Relaxed structures: Ag3Ga on amorphous Al2O3

The learned potential PET-MAD made the oxide and the electrode by melting and quenching. DFT then relaxed the atoms toward forces of 0.1 eV/Å.

A periodic stack of oxide and electrode (Ag52Al58Ga17O87), relaxed in r2SCAN:
214
Lattice="10.5 0 0 0 10.5 0 0 0 27.3498" pbc="T T T"
O 7.456 8.249 0.056
Al 9.812 3.194 0.408
O 1.809 5.78 0.519
O 6.839 5.529 0.665
Al 0.165 6.202 0.705
O 1.099 3.052 1.045
O 4.242 1.556 1.181
O 9.009 1.776 1.243
O 4.022 4.451 1.191
O 6.45 3.035 1.304
O 6.619 0.058 1.436
O 9.77 4.784 1.356
O 2.325 9.418 1.36
Al 4.837 10.232 1.505
Al 9.852 0.215 1.577
Al 7.334 1.606 1.772
Al 7.197 8.84 1.753
Al 2.72 5.393 1.937
O 0.175 7.522 1.931
Al 4.803 3.038 1.959
O 5.419 8.479 1.969
O 0.767 0.885 2.3
Al 6.887 5.731 2.419
Al 1.718 8.185 2.442
O 8.881 9.446 2.388
O 7.711 7.291 2.647
O 2.993 7.016 2.676
Al 1.244 2.708 2.788
Al 2.306 0.184 2.894
Al 9.479 4.552 3.092
Al 4.64 7.484 3.203
Al 9.339 7.734 3.191
O 4.082 10.391 3.159
O 7.757 4.43 3.265
O 2.018 4.485 3.307
O 5.384 5.887 3.328
O 7.341 1.704 3.492
O 2.43 1.8 3.731
O 10.272 3.119 3.745
O 5.195 3.251 3.657
O 9.819 6.04 3.83
O 1.474 9.32 3.808
Al 6.987 3.263 4.391
Al 4.737 4.61 4.743
O 4.676 8.372 4.721
Al 4.771 10.147 4.804
O 9.574 0.448 4.907
Al 7.806 0.8 4.939
O 9.767 8.165 4.914
Al 2.204 4.99 5.115
Al 0.239 9.6 5.134
Al 9.975 2.184 5.263
O 3.676 5.996 5.259
O 6.378 10.478 5.317
Al 2.676 2.01 5.463
Al 9.934 6.448 5.549
O 8.246 2.491 5.588
O 3.308 3.634 5.564
O 6.254 4.387 5.612
O 3.517 0.463 5.869
O 0.934 5.701 6.014
O 1.01 2.196 6.118
Al 4.399 7.353 6.159
O 8.571 5.932 6.443
O 1.009 9.855 6.622
Al 6.935 5.485 6.838
O 5.872 6.861 6.903
O 3.404 8.337 7.138
Al 2.654 9.883 7.115
Ga 0.809 1.619 8.161
Ag 8.924 2.278 8.617
Ag 9.128 5.316 8.623
Ag 1.595 5.68 8.604
Ag 6.537 8.299 8.573
Ag 6.598 4.051 9.023
Ag 8.982 9.892 9.033
Ag 6.632 0.933 9.154
Ag 2.98 0.766 9.279
Ag 2.874 8.267 9.469
Ga 4.217 5.129 9.748
Ga 2.359 3.33 9.81
Ga 10.358 7.42 9.768
Ga 4.94 9.845 10.167
Ga 10.397 3.785 10.32
Ag 0.796 9.855 10.619
Ag 4.899 2.277 10.938
Ga 7.717 8.27 10.859
Ga 7.842 2.787 11.011
Ga 8.661 5.671 11.219
Ga 2.284 6.474 11.191
Ag 5.043 7.35 11.198
Ag 6.188 4.839 11.692
Ag 2.135 1.596 11.816
Ag 8.748 0.015 11.964
Ag 3.178 9.29 12.165
Ag 3.291 4.254 12.369
Ag 10.057 7.952 12.391
Ag 10.061 2.376 12.649
Ag 6.085 9.777 12.559
Ag 0.477 5.167 12.667
Ag 7.237 7.066 13.22
Ga 7.255 1.759 13.334
Ag 0.797 10.293 13.547
Ag 4.15 1.061 13.619
Ag 8.385 4.323 13.809
Ag 4.561 6.424 13.843
Ag 5.455 3.554 14.027
Ag 1.854 7.503 13.95
Ag 1.799 2.595 14.417
Ga 8.851 9.343 14.535
Ga 4.229 8.948 14.667
Ag 9.538 6.728 14.867
Ag 6.242 0.285 15.29
Ga 0.954 5.064 15.306
Ga 3.361 4.596 15.385
Ag 9.944 1.352 15.495
Ga 6.626 8.258 15.639
Ag 6.66 5.617 15.698
Ag 2.458 0.127 15.861
Ag 7.295 2.749 15.987
Ag 4.298 2.298 16.243
Ag 0.388 8.828 16.285
Ag 3.172 6.993 16.42
Ag 9.321 4.515 16.786
Ag 8.348 10.088 17.183
Ag 1.426 3.089 17.283
Ga 4.699 9.574 17.338
Ag 8.303 7.024 17.562
Ag 0.725 6.4 17.682
Ag 3.983 4.557 17.972
Ag 5.49 7.026 17.952
Ag 0.563 0.573 18.051
Ag 6.078 1.353 18.164
Ag 8.818 2.188 18.243
Ag 6.845 4.418 18.239
Ag 2.411 8.737 18.436
Ag 3.248 1.094 18.536
Ag 10.059 8.676 18.976
Al 0.922 2.362 20.04
O 1.993 3.742 19.996
O 9.877 3.11 20.522
O 3.491 8.446 20.599
O 6.928 4.89 20.678
O 6.557 9.968 20.926
Al 8.408 4.051 20.964
O 9.16 7.95 20.994
Al 2.247 5.039 21.064
O 1.377 6.652 21.204
O 6.061 7.517 21.154
Al 4.997 9.012 21.211
O 0.521 1.067 21.351
O 7.795 2.379 21.361
Al 5.663 5.791 21.436
Al 7.572 8.492 21.393
O 3.932 5.363 21.542
Al 6.943 0.949 21.853
Al 9.474 1.776 21.895
Al 10.209 6.876 21.869
Al 2.579 7.84 21.948
O 9.492 5.229 21.965
O 8.514 0.312 22.549
O 2.842 1.457 22.556
O 1.533 9.079 22.637
Al 1.522 0.393 22.665
O 1.746 4.545 22.762
O 4.605 9.566 22.775
Al 0.054 4.37 23.144
O 5.923 1.491 23.161
O 7.583 8.398 23.173
O 9.936 2.75 23.32
O 6.042 5.756 23.251
O 3.172 6.997 23.407
Al 4.193 1.878 23.47
Al 3.29 5.135 23.466
O 4.418 3.657 23.657
O 10.435 7.179 23.679
Al 6.527 7.283 24.013
Al 8.299 9.886 24.056
Al 5.986 4.26 24.243
O 0.67 0.114 24.272
O 7.415 3.263 24.306
Al 0.795 8.76 24.274
Al 5.086 9.827 24.397
O 9.855 4.808 24.72
O 6.754 10.252 24.837
O 4.191 0.81 24.926
Al 6.939 1.553 24.856
O 5.183 8.076 24.853
Al 9.123 3.11 24.993
Al 9.381 6.46 25.022
O 8.76 1.181 25.137
O 9.445 8.955 25.054
O 3.117 5.448 25.231
O 7.565 6.654 25.316
Al 3.566 7.22 25.253
O 2.199 8.498 25.612
Al 10.444 0.696 25.808
O 5.667 4.611 25.956
O 0.144 2.54 26.15
O 6.112 2.082 26.325
O 3.364 2.988 26.444
O 1.7 0.677 26.647
Al 4.463 1.453 26.63
O 8.474 3.607 26.666
Al 3.962 4.851 26.681
O 9.9 6.997 26.671
O 4.549 6.705 26.825
Al 9.063 8.601 26.753
Al 1.798 2.416 26.911
Al 6.378 6.8 26.852
Al 2.582 9.687 26.957
Al 6.786 3.794 27.09
O 4.298 10.096 27.105
O 9.908 10.078 27.26

A periodic stack of oxide and electrode (Ag52Al58Ga17O87), relaxed in r2SCAN:
214
Lattice="10.5 0 0 0 10.5 0 0 0 28.1149" pbc="T T T"
O 6.914 8.85 0.022
Al 0.556 0.743 0.11
Al 8.752 9.036 0.117
O 6.21 3.751 0.305
O 3.536 4.555 0.364
Al 2.8 6.267 0.358
O 8.983 4.784 0.462
O 6.277 6.233 0.539
O 4.094 1.624 0.589
Al 5.834 2.071 0.676
Al 2.929 2.944 0.883
O 1.86 10.166 0.889
Al 3.649 10.355 0.86
O 1.129 6.296 1.076
Al 1.167 8.316 1.119
Al 7.321 4.936 1.159
Al 5.743 7.891 1.259
O 4.043 7.049 1.547
O 9.9 8.584 1.458
Al 10.15 5.55 1.59
O 10.388 1.429 1.774
O 5.04 9.735 1.802
O 6.242 1.715 2.328
O 8.945 6.497 2.47
O 2.467 2.778 2.593
O 8.129 10.06 2.575
O 0.28 4.367 2.712
O 6.715 7.903 2.719
O 1.992 8.15 2.715
Al 0.679 2.652 2.767
O 7.406 4.437 2.823
Al 6.377 10.462 2.84
Al 8.588 8.304 2.898
Al 3.336 6.963 3.207
Al 9.376 0.742 3.28
Al 6.733 2.996 3.646
O 2.739 5.354 3.667
Al 8.12 5.799 3.94
O 8.058 1.783 4.036
Al 1.106 8.658 4.119
O 0.115 1.818 4.189
O 4.961 3.321 4.159
Al 3.15 3.568 4.151
O 10.207 9.726 4.194
Al 0.877 5.247 4.28
O 6.04 9.844 4.435
O 4.299 7.684 4.543
Al 6.197 7.93 4.516
O 8.335 7.699 4.598
O 6.465 6.1 4.721
O 9.573 5.193 4.824
O 0.951 7.021 4.839
O 1.529 3.773 5.124
O 2.269 9.524 5.081
O 7.191 3.621 5.427
O 3.407 2.049 5.587
Al 0.516 2.437 5.789
Al 8.013 1.997 5.863
Al 5.049 2.75 5.928
Al 3.467 8.445 5.946
Al 2.765 0.481 6.015
Al 10.133 10.123 6.064
Al 6.465 5.084 6.153
Al 6.009 10.171 6.216
O 8.646 0.403 6.27
O 6.226 1.454 6.265
O 6.595 8.416 6.348
Al 8.245 7.715 6.425
O 1.022 0.818 6.462
O 9.507 3.034 6.527
Al 9.384 4.819 6.545
O 4.203 9.976 6.531
Al 0.856 7.186 6.672
O 9.973 8.413 6.707
O 5.079 4.276 6.832
O 7.964 5.906 6.883
O 2.466 7.62 7.057
O 0.276 5.643 7.254
Ag 3.713 4.42 8.717
Ga 1.054 5.006 9.076
Ga 6.387 9.84 9.111
Ag 1.728 2.573 9.414
Ag 7.16 7.133 9.486
Ag 8.861 9.272 9.697
Ga 4.73 0.979 10.181
Ag 7.747 1.329 10.219
Ag 9.568 3.603 10.216
Ag 4.067 8.839 10.218
Ga 10.385 0.897 10.251
Ag 9.808 6.544 10.485
Ga 2.316 6.872 10.553
Ga 2.361 0.379 10.746
Ag 5.769 3.296 10.681
Ag 4.92 6.211 10.934
Ag 0.755 8.888 11.088
Ag 3.008 4.21 11.379
Ag 7.456 5.298 11.671
Ag 6.667 8.858 11.675
Ag 0.71 2.4 12.406
Ag 6.153 1.08 12.605
Ag 8.368 2.729 12.637
Ag 9.151 10.401 12.564
Ga 9.838 4.92 12.761
Ag 3.49 1.87 12.899
Ga 0.896 7.019 12.958
Ag 8.642 7.423 13.141
Ag 5.158 4.218 13.214
Ag 4.275 9.516 13.163
Ag 3.504 6.748 13.381
Ag 1.501 10.288 13.386
Ga 6.083 7.055 13.575
Ag 1.823 4.557 13.816
Ag 7.214 9.661 14.477
Ag 7.554 4.836 14.602
Ga 7.559 1.876 15.005
Ag 10.225 8.738 14.991
Ag 9.914 3.438 15.113
Ga 9.883 0.75 15.194
Ag 1.761 2.006 15.183
Ag 5.043 0.814 15.37
Ga 3.985 3.316 15.438
Ga 10.242 6.102 15.458
Ga 2.098 7.435 15.549
Ag 5.017 5.721 15.732
Ag 4.812 8.504 15.769
Ag 7.62 7.279 16.033
Ag 2.384 9.934 16.046
Ag 2.121 5.024 16.477
Ag 6.296 3.301 16.772
Ag 8.719 4.848 17.286
Ga 3.36 1.545 17.378
Ga 9.784 9.671 17.43
Ag 8.703 1.761 17.639
Ag 0.876 2.961 17.732
Ag 3.541 6.905 18.028
Ag 5.979 0.825 18.171
Ag 6.26 8.565 18.231
Ag 3.974 4.003 18.337
Ag 6.233 5.829 18.343
Ag 3.689 9.671 18.552
Ag 8.8 7.367 18.662
Ga 1.164 8.197 18.656
Ag 1.136 0.434 18.838
Ag 0.686 5.67 18.794
Ag 6.597 3.245 19.487
Ag 8.267 10.193 19.504
Ag 9.36 3.716 19.582
O 3.745 9.109 21
O 1.388 0.528 21.172
Al 0.643 7.099 21.228
O 6.594 7.489 21.329
O 10.326 2.933 21.448
O 1.484 5.605 21.698
Al 4.996 8.108 21.685
O 9.341 10.361 21.652
Al 10.422 1.234 21.802
O 6.084 3.523 21.78
Al 2.379 9.791 21.83
O 4.405 6.281 21.863
O 9.549 7.433 22.084
Al 5.719 5.141 22.334
Al 0.703 4.096 22.38
O 1.601 8.196 22.382
Al 7.795 7.224 22.51
Al 3.051 5.342 22.597
Al 9.54 9.113 22.811
O 2.388 3.65 22.856
O 7.15 0.976 23.09
Al 6.076 2.394 23.134
O 5.29 9.254 23.108
O 7.075 5.804 23.365
O 2.529 0.017 23.507
O 7.97 8.661 23.581
O 10.168 1.477 23.67
O 4.617 4.473 23.665
O 10.345 4.791 23.683
O 4.589 1.663 23.887
Al 6.819 9.944 23.993
Al 1.987 7.753 24.078
Al 8.463 1.694 24.162
Al 3.293 2.862 24.162
O 2.926 6.25 24.156
O 0.117 9.476 24.172
Al 4.17 10.177 24.186
O 7.343 3.139 24.306
Al 1.026 0.558 24.586
Al 7.245 4.827 24.867
O 1.903 2.035 25.064
Al 10.385 5.663 25.115
O 3.16 8.722 25.055
Al 4.119 5.355 25.204
O 0.663 7.253 25.176
O 8.104 0.373 25.324
O 5.619 10.014 25.375
O 3.251 3.905 25.74
O 8.692 5.327 25.761
Al 10.497 8.856 25.842
O 5.805 5.088 25.934
Al 1.718 3.233 26.329
O 0.539 4.559 26.443
O 0.791 10.431 26.375
O 9.024 2.6 26.598
Al 3.4 8.21 26.681
Al 8.265 1.115 26.894
O 3.956 6.462 26.864
O 9.35 8.19 26.884
Al 9.362 4.211 26.967
Al 5.948 9.937 27.081
O 4.287 9.472 27.533
O 6.598 1.028 27.589
Al 5.223 5.149 27.662
O 2.11 7.879 27.772
O 1.569 2.404 27.929
O 9.271 0.213 27.983

A periodic stack of oxide and electrode (Ag52Al58Ga17O87), relaxed in r2SCAN:
214
Lattice="10.5 0 0 0 10.5 0 0 0 27.8525" pbc="T T T"
O 4.652 5.069 0.049
O 5.297 2.126 0.072
O 0.366 7.072 0.179
O 7.475 3.816 0.308
O 6.606 10.073 0.26
Al 6.499 8.36 0.408
Al 5.787 3.807 0.546
O 1.074 1.383 0.67
Al 1.281 3.152 0.841
O 8.202 7.853 0.839
Al 3.106 5.061 0.936
Al 6.395 1.034 1.081
O 1.175 9.269 1.201
O 5.059 8.053 1.332
Al 8.601 3.282 1.49
O 8.083 1.526 1.695
O 2.891 3.4 1.651
O 10.354 3.665 1.761
O 2.354 6.293 1.943
Al 0.981 7.54 1.906
Al 1.481 0.285 2.049
O 5.475 3.808 2.347
O 5.408 1.185 2.572
O 9.941 6.642 2.627
Al 8.351 7.453 2.636
Al 4.043 2.549 2.729
O 6.788 6.564 2.745
O 2.987 0.75 2.791
Al 8.784 0.388 2.866
O 8.306 4.31 2.895
Al 5.245 7.461 2.926
O 0.059 0.385 3.069
O 8.202 9.214 3.141
Al 6.655 4.843 3.224
Al 10.04 4.912 3.278
Al 4.459 0.015 3.486
O 4.354 6.151 3.711
O 1.584 7.875 3.706
Al 2.531 6.273 3.757
O 1.199 5.043 4.041
O 5.038 8.912 3.98
O 3.498 3.036 4.39
O 8.614 0.981 4.508
O 8.269 7.263 4.805
Al 0.041 0.541 4.868
O 6.676 4.879 4.965
Al 8.277 8.984 4.962
O 4.476 0.668 5.112
O 0.546 2.201 5.094
O 9.514 4.746 5.167
Al 0.896 8.491 5.256
O 9.894 9.446 5.365
Al 2.06 2.979 5.542
O 1.674 10.134 5.458
Al 4.569 5.853 5.588
O 2.814 6.083 5.591
Al 8.107 5.774 5.693
Al 4.557 2.43 5.775
Al 1.113 5.611 5.835
Al 5.441 8.889 5.827
O 7.022 9.857 5.897
Al 7.669 1.16 5.997
O 6.311 2.29 6.103
Al 9.972 3.271 6.141
O 5.566 7.186 6.07
Al 3.137 0.188 6.231
O 0.491 7.149 6.273
O 4.732 4.228 6.415
O 3.015 1.923 6.646
O 1.075 4.042 6.627
Al 6.488 4.008 6.618
O 8.889 2.12 6.82
O 4.102 9.391 6.894
O 7.754 5.013 7.243
Ag 0.567 7.647 8.603
Ga 4.019 8.613 8.706
Ag 9.738 10.132 9.08
Ag 3.27 1.729 9.279
Ag 4.595 4.218 9.447
Ag 5.874 6.949 9.572
Ag 6.972 9.805 9.554
Ga 5.914 1.921 9.76
Ag 7.508 4.488 9.765
Ag 2.954 6.524 9.83
Ga 0.673 1.709 9.911
Ag 1.954 9.77 9.851
Ag 1.791 4.013 10.038
Ga 8.808 7.921 10.002
Ag 8.412 1.603 10.563
Ag 10.453 5.959 10.694
Ag 4.551 10.124 10.826
Ga 10.373 0.406 11.94
Ag 5.155 5.372 11.909
Ag 7.849 6.388 11.854
Ag 4.158 2.237 11.969
Ga 6.677 3.022 11.997
Ag 9.3 3.879 12.09
Ag 0.688 8.338 12.115
Ga 5.929 8.134 12.2
Ag 8.415 9.259 12.344
Ag 2.252 5.556 12.442
Ga 3.429 8.023 12.381
Ag 1.364 2.777 12.645
Ag 2.404 0.085 12.683
Ag 5.93 0.048 13.234
Ag 8.503 1.524 13.485
Ag 9.973 6.254 13.747
Ag 3.827 3.853 14.227
Ag 7.281 4.879 14.187
Ag 4.659 6.58 14.374
Ga 1.886 7.64 14.482
Ag 7.295 7.708 14.54
Ga 6.114 2.407 14.554
Ga 9.996 3.535 14.61
Ga 3.869 1.171 14.73
Ag 9.956 8.969 14.74
Ag 1.561 5.052 15.218
Ga 1.799 2.38 15.498
Ag 1.851 10.078 15.604
Ag 7.525 10.328 15.558
Ga 10.053 1.067 15.739
Ag 4.618 9.216 15.682
Ag 8.015 2.77 16.308
Ag 5.575 4.395 16.413
Ag 9.463 5.327 16.469
Ga 3.458 6.075 16.667
Ga 5.863 7.082 16.831
Ag 5.5 1.249 16.977
Ag 0.979 7.306 16.992
Ag 8.524 8.03 17.089
Ag 3.224 0.281 18.144
Ag 8.533 0.625 18.102
Ag 1.013 1.976 18.079
Ag 3.654 3.072 18.116
Ag 1.435 4.785 18.178
Ag 0.527 9.668 18.226
Ag 3.429 8.106 18.273
Ag 6.114 9.367 18.302
Ag 7.395 5.666 18.401
Ag 9.327 3.574 18.732
Ag 6.514 3.045 18.751
Ga 9.939 6.41 18.996
Ag 8.571 8.756 19.668
O 4.149 7.38 20.686
O 2.55 4.693 20.896
O 5.995 9.84 20.893
O 9.62 2.745 21.024
Al 2.886 6.336 21.221
O 6.651 2.393 21.51
Al 8.166 3.451 21.482
O 1.363 7.267 21.464
Al 4.753 8.786 21.505
O 1.58 1.908 21.59
O 8.157 5.279 21.629
Al 9.57 6.489 21.57
O 3.201 9.794 21.62
Al 6.83 0.561 21.784
O 0.365 10.16 21.811
Al 10.362 1.474 21.945
Al 1.639 8.952 21.856
O 3.945 2.336 21.996
Al 2.432 3.399 21.965
O 8.866 8.036 22.001
O 8.55 0.513 22.142
Al 2.902 0.906 22.229
Al 5.379 3.161 22.483
O 5.489 4.94 22.603
Al 9.374 9.538 22.606
Al 7.198 5.193 23.093
O 3.103 6.281 23.058
O 10.297 6.06 23.24
O 5.111 8.217 23.213
O 6.066 0.327 23.394
O 7.904 3.569 23.394
Al 1.467 6.796 23.548
Al 4.796 6.415 23.626
O 1.547 8.557 23.603
O 10.462 2.123 23.697
O 2.414 3.511 23.815
O 2.32 0.61 23.886
O 6.762 6.389 24.244
O 5.332 2.919 24.298
O 9.802 9.766 24.317
Al 9.059 2.804 24.536
Al 5.499 9.417 24.6
Al 6.269 1.472 24.722
Al 1.597 2.06 24.705
Al 1.106 9.908 24.686
Al 3.825 3.749 24.926
Al 9.978 5.723 24.983
O 8.01 1.429 25.244
O 4.39 5.447 25.207
O 7.254 9.104 25.23
O 1.16 6.21 25.291
O 9.593 4.14 25.483
Al 7.37 7.358 25.533
Al 8.663 10.232 25.584
O 5.194 0.465 25.667
O 4.491 8.339 25.716
O 0.803 0.929 25.856
O 9.045 7.006 25.938
O 3.146 2.511 26.013
O 1.523 9.032 26.202
Al 4.676 6.491 26.658
Al 4.116 1.236 26.828
Al 3.166 8.798 26.783
O 6.345 7.095 26.942
Al 1.5 6.253 26.984
O 9.589 9.705 27.046
O 3.065 7.029 27.285
Al 0.962 10.403 27.331
Al 9.476 7.959 27.46
O 3.164 10.427 27.482
O 1.739 4.621 27.678

A periodic stack of oxide and electrode (Ag52Al58Ga17O87), relaxed in r2SCAN:
214
Lattice="10.5 0 0 0 10.5 0 0 0 28.4925" pbc="T T T"
O 4.412 2.848 0.122
O 7.796 9.636 0.054
Al 3.587 1.27 0.205
Al 9.239 5.318 0.43
O 5.53 7.524 0.403
O 4.832 10.368 0.547
Al 9.705 9.622 0.61
O 8.692 3.585 0.674
Al 2.15 5.609 0.7
Al 4.055 8.617 0.724
O 1.099 9.636 0.685
Al 5.991 3.245 0.767
Al 6.555 0.026 0.908
O 9.716 0.835 0.98
O 6.932 1.76 0.992
O 0.408 5.24 1.037
O 8.054 6.364 1.019
O 2.739 7.179 1.249
Al 1.103 0.892 1.425
Al 6.446 6.41 1.552
Al 8.753 2.112 1.739
O 5.601 4.783 1.738
O 2.94 1.353 2.016
O 9.488 8.637 2.042
O 2.517 4.65 2.227
O 0.306 2.509 2.429
O 3.908 8.96 2.507
O 6.75 9.73 2.548
Al 0.748 4.244 2.568
Al 4.172 4.829 2.913
Al 2.968 7.536 2.97
Al 8.001 8.482 2.99
O 0.775 0.084 3.166
O 6.821 7.149 3.163
O 8.068 1.934 3.325
Al 0.153 8.96 3.374
Al 5.178 9.701 3.441
O 4.269 6.469 3.543
Al 3.578 1.974 3.553
O 1.455 7.814 3.849
O 5.049 0.918 3.852
O 10.334 4.649 3.942
Al 0.567 1.617 4.006
O 4.419 3.498 3.978
Al 6.758 1.483 4.35
O 9.147 8.695 4.378
O 2.098 2.399 4.534
Al 5.809 7.001 4.663
O 5.251 8.691 4.873
O 7.24 0.117 5.427
O 10.135 1.225 5.405
O 2.097 5.55 5.429
O 6.462 2.684 5.58
Al 10.029 4.898 5.623
O 5.67 5.537 5.616
Al 1.391 7.12 5.612
Al 2.21 3.848 5.786
Al 5.15 3.863 5.976
O 10.177 6.649 5.954
O 7.346 7.288 5.964
Al 8.976 7.94 5.982
Al 8.787 0.354 6.197
O 8.435 4.622 6.353
O 0.55 3.621 6.486
Ga 5.714 9.69 6.522
O 1.567 8.532 6.561
O 3.625 3.488 6.684
Al 7.585 3.144 6.891
Al 7.02 5.735 6.892
O 9.424 9.38 6.928
Al 0.021 2.035 7.036
O 8.707 1.85 7.276
O 6.277 4.125 7.552
Al 0.68 9.467 7.736
O 0.864 0.738 7.778
Ag 4.722 9.897 8.823
Ag 3.321 4.048 9.076
Ga 7.448 7.672 9.234
Ag 1.08 6.022 9.333
Ag 2.595 1.223 9.477
Ag 6.563 5.281 9.598
Ag 2.224 8.594 9.927
Ga 5.265 1.661 9.973
Ag 9.903 8.455 10.076
Ag 9.941 0.864 10.242
Ag 0.85 3.398 10.284
Ag 4.927 7.618 10.35
Ag 7.268 10.072 10.268
Ag 7.672 2.681 10.571
Ag 9.202 5.117 10.769
Ga 3.111 5.735 11.152
Ag 5.002 3.826 11.401
Ag 3.928 10.359 11.591
Ag 0.799 6.691 12.049
Ga 6.339 6.208 12.056
Ga 1.575 1.473 12.159
Ga 8.594 7.397 12.239
Ga 1.038 9.501 12.266
Ag 9.759 2.737 12.521
Ag 6.226 1.231 12.589
Ag 3.352 7.897 12.71
Ag 8.823 10.271 12.682
Ag 6.158 8.859 12.763
Ag 1.875 4.142 13.112
Ga 3.809 2.346 13.248
Ag 7.25 3.946 13.23
Ag 4.56 5.163 13.917
Ag 9.764 5.252 13.938
Ag 10.109 8.052 14.292
Ga 8.162 1.766 14.473
Ag 4.581 0.045 14.608
Ag 7.17 6.477 14.555
Ag 2.009 6.507 14.689
Ga 2.152 9.31 14.825
Ga 2.135 1.381 15.106
Ga 5.595 2.822 15.088
Ag 7.592 9.211 15.146
Ag 10.212 0.209 15.189
Ag 4.752 7.774 15.236
Ag 0.089 2.982 15.375
Ag 2.818 4.007 15.97
Ag 8.166 4.212 16.253
Ga 0.399 5.418 16.513
Ag 6.799 0.921 16.557
Ag 5.464 5.353 16.694
Ag 8.756 6.981 16.838
Ag 0.741 8.266 16.947
Ag 4.132 1.716 17.159
Ag 3.548 9.355 17.232
Ag 2.869 6.489 17.359
Ag 8.843 9.704 17.644
Ag 6.365 8.328 17.692
Ag 9.139 2.024 17.858
Ag 1.458 2.438 17.888
Ag 6.492 3.087 18.302
Ga 0.735 0.014 18.419
Ag 3.676 4.136 18.712
Ag 7.222 5.727 18.847
Ag 6.021 0.365 19.085
Ga 4.732 6.609 19.203
Ag 2.181 8.284 19.448
Ag 3.087 0.548 19.532
Ga 4.75 8.896 20.133
O 9.017 5.705 20.346
O 3.432 3.848 21.201
Al 9.815 4.397 21.195
O 0.388 8.276 21.227
O 0.269 2.881 21.322
Al 9.783 6.961 21.28
O 8.956 0.463 21.614
O 2.439 1.112 21.84
Al 2.093 2.818 21.756
O 6.254 5.615 21.942
O 0.375 5.602 21.965
O 8.463 3.563 22.128
Al 4.598 4.812 22.075
Al 9.432 1.984 22.191
O 8.392 7.84 22.218
Al 8.79 9.597 22.628
O 3.565 6.117 22.817
Al 1.109 8.581 22.76
Al 7.136 4.386 22.938
Al 6.968 6.965 22.856
O 2.782 9.11 22.879
Al 1.827 5.548 23.063
Al 3.308 0.368 23.151
O 5.562 3.648 23.274
O 1.839 3.769 23.278
O 5.686 7.964 23.529
Al 3.837 7.768 23.571
O 10.346 9.504 23.621
O 1.292 7.116 23.775
O 7.546 10.067 23.831
O 9.456 1.922 23.996
O 3.506 1.922 24.058
O 7.628 5.732 24.093
O 4.444 10.141 24.381
Al 6.048 9.466 24.492
Al 5.104 2.49 24.6
Al 2.601 3.404 24.861
O 10.094 4.896 25.031
Al 8.151 1.087 25.052
O 6.505 1.639 25.089
Al 10.128 3.109 25.202
O 2.264 5.264 25.18
Al 0.726 6.329 25.335
O 9.781 7.457 25.349
O 3.497 7.857 25.302
Al 10.221 9.222 25.36
Al 8.623 6.093 25.617
O 1.25 2.478 25.694
O 4.188 3.493 25.765
O 8.8 10.129 25.96
Al 3.924 9.51 26.142
O 1.16 9.914 26.204
O 8.821 2.487 26.284
O 5.71 9.029 26.271
Al 3.127 6.39 26.381
O 4.916 6.014 26.598
O 7.534 7.31 26.553
Al 1.779 1.067 26.679
O 3.497 0.656 26.805
O 1.446 7.004 26.879
Al 5.858 7.39 27.072
Al 8.288 8.825 27.082
O 8.868 5.143 27.175
Al 4.59 4.262 27.286
Al 8.106 3.562 27.439
O 6.405 3.936 27.664
O 9.945 8.572 27.677
Al 1.349 8.667 27.66
O 3.227 8.689 27.659
O 3.054 5.104 27.815
O 1.764 1.558 28.358
